Relaxed structures: amorphous SiO2/HfO2 with an oxide layer of 75% Ti and 25% Ra

Each slab has the added oxide between SiO2 below and HfO2 above. Learned potentials melted, quenched and relaxed it. DFT then relaxed only its middle, for up to 12 steps.

A slab (Hf24O110Ra2Si24Ti6), relaxed in r2SCAN:
166
Lattice="10.5 0 0 0 10.5 0 0 0 29" pbc="T T F"
O 7.371 4.934 5.232
O 4.651 5.591 5.204
O 2.756 3.813 5.44
O 6.246 7.569 5.418
O 1.428 1.684 5.479
O 9.384 2.866 5.473
O 9.777 0.232 5.743
Si 6.162 5.963 5.721
O 4.251 1.66 5.906
Si 10.389 1.69 6.047
Si 3.29 5.213 6.022
O 2.093 6.323 6.035
O 6.211 10.37 6.044
Si 2.782 2.344 6.128
O 6.855 2.518 6.083
Si 8.045 3.649 6.06
O 8.3 8.687 6.192
O 0.492 8.458 6.382
Si 6.706 8.83 6.364
Si 5.757 1.38 6.519
Si 9.676 9.382 6.627
Si 1.117 7.121 7.073
O 6.214 5.723 7.326
O 8.59 4.231 7.5
O 3.717 4.89 7.553
O 10.267 6.33 7.559
O 10.495 1.789 7.679
O 2.528 2.356 7.746
O 6.161 8.542 7.861
O 5.701 1.542 8.132
O 9.468 9.701 8.198
Si 9.78 4.975 8.325
O 2.06 7.514 8.344
O 0.676 4.146 8.364
Si 5.046 5.304 8.358
Si 1.121 2.605 8.52
O 4.652 6.693 9.085
O 5.561 4.023 9.219
Si 5.57 8.024 9.269
Si 5.465 2.404 9.521
Si 9.727 9.287 9.716
O 9.228 5.254 9.834
Si 1.741 7.827 9.897
O 9.141 7.792 9.887
O 4.784 9.318 9.872
O 1.068 2.158 10.041
O 0.826 9.171 9.991
O 3.949 2.17 10.091
O 0.966 6.482 10.328
O 6.452 7.491 10.542
Si 9.88 6.539 10.581
O 6.399 1.942 10.78
O 9.017 10.263 10.773
O 2.905 8.047 10.98
Si 3.969 9.222 11.279
Si 3.605 1.747 11.603
Si 0.819 2.44 11.611
O 3.347 0.14 11.665
O 10.278 3.619 11.953
Si 6.083 7.412 12.122
Si 9.301 0.414 12.234
O 0.285 1.067 12.246
O 2.333 2.577 12.218
O 9.866 6.801 12.162
O 8.268 1.695 12.335
Si 6.456 1.826 12.501
O 4.96 8.607 12.457
O 4.754 2.095 12.665
O 5.552 6.073 12.845
O 7.49 7.926 12.784
Ti 8.664 3.588 12.973
Si 8.704 6.92 13.242
O 6.793 3.266 13.323
O 8.117 5.396 13.262
O 6.417 0.418 13.432
O 9.362 9.915 13.476
O 1.8 9.254 13.762
O 9.383 3.084 14.504
Ti 6.283 5.376 14.531
Ti 0.436 9.761 14.584
O 9.246 7.386 14.675
Ti 6.354 9.482 14.656
O 6.283 7.368 15.009
Ra 3.169 7.394 15.13
Ra 3.667 1.985 15.21
O 0.837 0.99 15.416
O 4.981 4.758 15.535
O 4.944 9.802 15.725
Ti 10.435 2.542 15.792
O 7.759 9.458 15.783
O 1.124 3.839 15.95
O 7.733 5.432 15.853
Ti 7.954 7.313 16.011
O 0.757 8.836 16.12
O 9.504 2.773 17.335
O 9.001 7.802 17.41
O 2.962 0.567 17.624
O 3.08 3.277 17.644
O 6.369 3.264 17.609
O 2.917 5.833 17.612
O 3.048 8.525 17.592
O 6.346 8.429 17.677
O 9.873 0.133 17.817
O 6.42 0.491 17.793
O 9.949 5.397 17.827
Hf 1.301 9.773 17.795
Hf 1.327 4.524 17.913
Hf 8.055 4.469 17.949
O 6.377 5.77 17.9
Hf 4.721 4.499 18.002
Hf 4.713 9.728 17.966
Hf 8.04 9.675 18.019
O 0.978 8.247 19.075
Hf 9.86 1.724 19.188
Hf 2.934 1.893 19.206
Hf 6.413 1.929 19.223
O 1.061 2.989 19.176
Hf 9.815 6.989 19.188
Hf 2.889 7.166 19.191
Hf 6.372 7.188 19.303
O 8.189 3.043 19.424
O 4.691 3.066 19.504
O 4.627 8.32 19.509
O 1.201 0.518 19.628
O 4.607 0.515 19.637
O 8.136 8.334 19.597
O 8.132 0.524 19.676
O 8.144 5.732 19.655
O 1.212 5.785 19.654
O 4.543 5.769 19.655
O 2.886 1.652 21.341
O 6.381 1.65 21.335
O 9.89 1.653 21.333
O 2.887 6.901 21.337
O 6.384 6.901 21.337
O 9.887 6.904 21.335
O 2.885 4.378 21.531
O 6.382 4.38 21.526
O 9.884 4.382 21.528
O 2.887 9.627 21.529
O 6.383 9.63 21.533
O 9.886 9.633 21.529
Hf 1.138 0.249 21.822
Hf 4.634 0.248 21.826
Hf 8.134 0.247 21.82
Hf 1.134 5.498 21.821
Hf 4.633 5.499 21.822
Hf 8.133 5.499 21.821
Hf 2.884 2.914 22.923
Hf 6.383 2.913 22.916
Hf 9.884 2.912 22.916
Hf 2.885 8.163 22.92
Hf 6.384 8.162 22.921
Hf 9.886 8.165 22.917
O 1.135 1.624 23.293
O 4.635 1.625 23.295
O 8.135 1.623 23.286
O 1.132 4.065 23.346
O 4.634 4.066 23.349
O 8.131 4.063 23.342
O 1.135 6.875 23.289
O 4.634 6.874 23.293
O 8.136 6.874 23.289
O 1.135 9.317 23.347
O 8.135 9.315 23.346
O 4.633 9.315 23.353

A slab (Hf24O110Ra2Si24Ti6), relaxed in r2SCAN:
166
Lattice="10.5 0 0 0 10.5 0 0 0 29" pbc="T T F"
O 0.847 8.879 5.054
O 0.932 1.259 5.27
O 0.265 6.257 5.381
O 2.784 7.264 5.397
Si 1.23 7.497 5.825
Si 0.783 10.255 5.905
O 1.045 3.868 5.975
O 8.918 4.305 6.043
O 5.348 8.243 6.007
O 4.71 5.647 6.134
Si 10.377 4.962 6.288
Si 4.135 7.156 6.253
Si 1.398 2.364 6.399
O 9.794 10.191 6.502
O 8.168 1.87 6.625
O 2.973 2.084 6.701
O 4.761 0.127 6.791
O 6.418 3.913 6.822
O 2.071 10.156 6.924
Si 7.937 3.423 6.998
O 7.31 9.97 7.006
Si 5.804 9.42 7.075
Si 8.584 0.428 7.249
Si 3.33 0.616 7.33
Si 5.347 4.935 7.45
O 1.03 7.616 7.454
O 0.608 2.029 7.78
O 3.703 7.353 7.812
O 10.328 5.417 7.85
O 4.253 4.157 8.359
O 5.888 6.121 8.472
O 8.192 3.64 8.572
Si 0.256 6.779 8.619
O 5.713 8.797 8.579
O 9.165 0.664 8.771
O 3.46 0.611 8.938
Si 4.938 7.411 8.869
Si 10.469 1.507 9.166
O 9.428 7.282 9.463
O 1.432 6.791 9.762
Si 4.021 3.72 9.914
O 4.932 2.38 10.002
O 1.079 0.891 10.145
O 9.996 2.672 10.147
Si 8.717 3.623 10.076
Si 4.282 0.931 10.295
O 2.483 3.258 10.305
O 4.474 7.394 10.407
O 9.453 4.965 10.566
O 7.477 3.027 10.91
O 4.515 4.893 10.931
Si 9.317 6.53 10.931
O 5.414 10.445 10.871
Si 1.819 1.984 11.128
Si 1.554 7.343 11.302
O 3.147 1.058 11.505
Si 4.171 6.329 11.599
O 2.19 8.802 11.636
O 7.968 6.421 11.823
O 0.022 7.162 11.845
O 2.595 6.303 12.022
Si 6.748 2.713 12.322
Si 5.937 10.315 12.429
O 1.06 2.32 12.507
O 5.16 2.851 12.498
O 6.968 1.095 12.688
O 6.66 8.87 12.669
O 4.931 6.856 12.944
O 7.433 3.938 13.201
Si 8.028 5.48 13.199
Ti 2.659 9.838 13.15
O 0.634 10.233 13.329
O 4.582 10.284 13.351
O 9.547 5.303 13.719
Si 6.177 7.664 13.684
Ti 4.172 2.409 14.009
Ti 0.723 1.325 14.092
O 7.136 6.426 14.136
O 2.606 1.107 14.336
O 3.402 3.839 14.387
O 2.3 8.679 14.413
O 9.505 2.115 14.529
O 9.02 8.609 14.871
Ti 9.674 3.915 14.96
Ti 0.303 8.977 15.035
O 5.651 2.233 15.126
O 5.982 8.345 15.143
Ra 2.606 6.037 15.471
O 0.352 0.098 15.886
O 7.446 0.129 15.908
O 8.209 4.013 15.917
Hf 7.492 2.146 15.957
O 0.54 3.826 16.094
Ti 7.651 8.91 16.074
O 0.607 7.729 16.285
Ra 4.565 0.06 16.603
O 9.004 1.947 17.635
O 6.498 2.272 17.665
O 3.717 8.347 17.739
O 6.527 8.635 17.656
O 9.008 8.971 17.669
O 3.805 2.457 17.769
Hf 10.278 0.282 17.916
O 3.997 5.475 17.86
O 6.496 5.481 17.885
O 1.281 5.578 17.869
O 9.329 5.57 18.01
Hf 0.088 3.838 18.159
Hf 0.075 7.27 18.249
O 1.055 1.764 18.304
Hf 5.271 3.809 18.281
Hf 5.313 7.125 18.298
O 1.045 9.35 18.507
Hf 7.781 1.939 19.388
Hf 2.731 2.121 19.371
Hf 2.625 5.511 19.422
Hf 7.894 5.479 19.421
Hf 2.741 8.852 19.415
Hf 7.768 9.02 19.409
O 6.753 0.233 19.511
O 1.499 3.821 19.622
O 3.505 0.235 19.707
O 6.712 3.716 19.73
O 1.499 7.202 19.716
O 9.306 0.256 19.774
O 9.257 3.683 19.789
O 6.717 7.237 19.764
O 4.032 3.795 19.92
O 4.056 7.175 19.937
O 9.246 7.349 19.858
O 2.854 2.001 21.537
O 8.101 1.999 21.534
O 2.849 5.492 21.54
O 8.098 5.492 21.541
O 2.852 8.991 21.541
O 8.101 8.989 21.539
O 0.127 1.995 21.734
O 5.378 1.994 21.729
O 0.124 5.494 21.743
O 5.375 5.493 21.737
O 0.127 8.992 21.737
O 5.376 8.992 21.734
Hf 4.264 0.244 22.023
Hf 9.515 0.244 22.021
Hf 4.261 3.743 22.022
Hf 9.511 3.743 22.026
Hf 4.261 7.241 22.023
Hf 9.512 7.243 22.029
Hf 1.599 1.994 23.121
Hf 6.849 1.994 23.118
Hf 1.598 5.492 23.126
Hf 6.847 5.492 23.124
Hf 1.597 8.992 23.125
Hf 6.847 8.992 23.122
O 0.452 0.244 23.547
O 2.892 0.245 23.493
O 5.701 0.245 23.547
O 8.14 0.246 23.488
O 2.89 3.743 23.496
O 5.699 3.742 23.547
O 8.14 3.742 23.498
O 2.889 7.242 23.494
O 8.139 7.243 23.5
O 0.449 3.742 23.553
O 0.449 7.245 23.557
O 5.699 7.244 23.55
